Relaxed crystal structures

La2ZnO2 (I4/mmm), relaxed in r2SCAN:
{"group": "I4/mmm", "cell": {"a": 4.151, "c": 12.72}, "sites": [["La", "4e", 0, 0, 0.3431], ["Zn", "2a", 0, 0, 0], ["O", "4d", 0, 0.5, 0.25]]}

La2ZnAs4 (I-4m2), relaxed in r2SCAN:
{"group": "I-4m2", "cell": {"a": 4.02, "c": 20.723}, "sites": [["La", "4e", 0, 0, 0.1202], ["Zn", "2c", 0, 0.5, 0.25], ["As", "4e", 0, 0, 0.3221], ["As", "4f", 0, 0.5, 0.0004]]}

CeCoZn2 (Cmcm), relaxed in r2SCAN:
{"group": "Cmcm", "cell": {"a": 4.903, "b": 12.384, "c": 4.376}, "sites": [["Ce", "4c", 0, 0.1978, 0.25], ["Co", "4c", 0, 0.6364, 0.25], ["Zn", "8g", 0.243, 0.4444, 0.25]]}

Ce2ZnBi4 (P-4m2), relaxed in r2SCAN:
{"group": "P-4m2", "cell": {"a": 4.576, "c": 10.076}, "sites": [["Ce", "2g", 0, 0.5, 0.2407], ["Zn", "1a", 0, 0, 0], ["Bi", "1c", 0.5, 0.5, 0.5], ["Bi", "1d", 0, 0, 0.5], ["Bi", "2g", 0, 0.5, 0.8451]]}
